Relaxed structures: Sn2OFBr

In Sn2OFBr, one Sn atom in 12 was replaced by In or Bi. All runs used one cell of 30 atoms, in which the atoms and the lattice relaxed.

Sn2OFBr (C2/m), relaxed in PBEsol:
{"group": "C2/m", "cell": {"a": 5.648, "b": 12.304, "c": 5.683, "beta": 90.1}, "sites": [["Br", "4i", 0.2499, 0.5, 0.7686], ["F", "4h", 0, 0.2501, 0.5], ["O", "4g", 0, 0.2499, 0], ["Sn", "8j", 0.2497, 0.1486, 0.7827]]}

Sn2OFBr (C2/m), relaxed in r2SCAN:
{"group": "C2/m", "cell": {"a": 5.683, "b": 12.616, "c": 5.717, "beta": 90.09}, "sites": [["Br", "4i", 0.2499, 0.5, 0.7714], ["F", "4h", 0, 0.2501, 0.5], ["O", "4g", 0, 0.2499, 0], ["Sn", "8j", 0.2497, 0.1518, 0.7837]]}

Sn2OFBr (C2/m), relaxed in HSE06:
{"group": "C2/m", "cell": {"a": 5.684, "b": 12.65, "c": 5.74, "beta": 90.04}, "sites": [["Br", "4i", 0.25, 0.5, 0.7732], ["F", "4h", 0, 0.25, 0.5], ["O", "4g", 0, 0.25, 0], ["Sn", "8j", 0.2499, 0.152, 0.785]]}

Sn2OFBr (C2/m), relaxed in HISS:
{"group": "C2/m", "cell": {"a": 5.651, "b": 12.597, "c": 5.702, "beta": 90.06}, "sites": [["Br", "4i", 0.2499, 0.5, 0.7708], ["F", "4h", 0, 0.25, 0.5], ["O", "4g", 0, 0.25, 0], ["Sn", "8j", 0.2499, 0.1519, 0.785]]}

In substituting for Sn in Sn2OFBr (C2/m), 1 in 12, spin-polarized, relaxed in PBEsol:
30
Lattice="-5.6338 -0.0004 5.6668 2.8209 -6.1567 5.6712 2.8203 6.1552 5.6699" pbc="T T T"
F -1.394 -0.015 2.81
Br 0.013 -3.076 4.36
Sn -0.021 1.275 4.458
O -4.24 -0.018 5.665
O -1.408 -0.022 5.661
O 1.408 0.002 5.664
Sn 0.01 -4.902 6.914
Sn -0.004 -1.245 6.884
In -2.818 1.211 6.936
Sn 2.817 1.263 6.889
Sn 2.819 4.927 6.912
Br 2.873 -3.111 6.999
Br -0.052 2.994 7.001
F -4.21 0.011 8.454
F -1.445 0.035 8.482
F 1.418 -0.006 8.518
F 4.206 0.006 8.526
Br -2.823 2.991 9.973
Sn -2.797 -4.888 10.123
Br 0.005 -3.077 10.064
Sn -2.806 -1.225 10.091
Sn 2.829 -1.217 10.086
Sn 0.015 1.273 10.111
Sn -0.006 4.919 10.122
O -1.402 0.005 11.332
O 1.429 0.012 11.341
O 4.236 0.008 11.346
Sn 0.012 -1.244 12.566
Br 0.003 3.064 12.655
F 1.443 0.019 14.181

In substituting for Sn in Sn2OFBr (C2/m), 1 in 12, spin-polarized, relaxed in HSE06 (doubtful: this method may have relaxed the cell to another structure than the given one):
30
Lattice="-5.9091 0.0028 6.1031 2.6264 -6.6544 5.7738 2.5715 6.5847 5.7255" pbc="T T T"
F 0.959 0.107 2.491
F -1.793 -0.426 2.672
Br -0.269 -3.119 4.609
Sn -0.347 1.276 4.69
O -1.768 -0.139 5.743
O 1.088 0.003 5.706
O -4.567 -0.154 5.969
Sn -0.22 -1.389 6.816
Sn 2.576 1.245 6.782
Sn 2.505 5.349 6.942
Br 2.701 -2.756 7.12
In -3.107 1 7.242
Br -0.465 2.645 7.188
Sn -0.085 -5.395 7.33
F -2.154 -0.131 8.784
F 1.453 0.148 9.144
Sn -0.664 5.344 10.316
Sn 2.469 -1.151 10.396
Br -0.479 -2.774 10.465
Sn -3.137 -1.342 10.535
Br -3.429 2.697 10.46
Sn -3.234 -5.367 10.673
Sn -0.313 1.304 10.673
O 3.837 0.146 11.641
O -1.834 -0.053 11.798
O 1.046 0.044 11.884
Sn -0.436 -1.34 12.919
Br -0.482 3.045 12.99
F 1.123 0.376 14.926
F -1.643 -0.198 15.133

Bi substituting for Sn in Sn2OFBr (C2/m), 1 in 12, relaxed in PBEsol:
30
Lattice="-5.6707 0.0043 5.7092 2.8177 -6.1029 5.6868 2.8204 6.1154 5.6992" pbc="T T T"
F -1.471 -0.043 2.817
F 1.354 0.016 2.802
Br -0.005 -3.025 4.358
Sn 0.027 1.262 4.453
O -4.257 0.042 5.696
O -1.442 0.019 5.711
O 1.408 0.004 5.708
Sn 0.006 -4.85 6.932
Bi -2.843 1.307 6.932
Sn 2.808 1.267 6.941
Sn 2.813 4.893 6.939
Br 2.893 -3.132 7.045
Sn -0.016 -1.235 6.958
Br -0.079 2.955 7.063
F -1.39 0.048 8.536
F 1.479 -0.002 8.56
Br -2.859 2.967 9.988
Sn -2.894 -4.829 10.12
Br -0.029 -3.083 10.063
Sn 2.791 -1.22 10.149
Sn -2.832 -1.234 10.2
Sn -0.019 1.279 10.19
Sn -0.022 4.869 10.156
O -1.426 0.02 11.432
O 1.404 0.007 11.412
O 4.219 0.029 11.37
Sn -0.007 -1.183 12.67
Br -0.018 3.093 12.743
F 1.346 0.013 14.232
F -1.425 -0.002 14.254
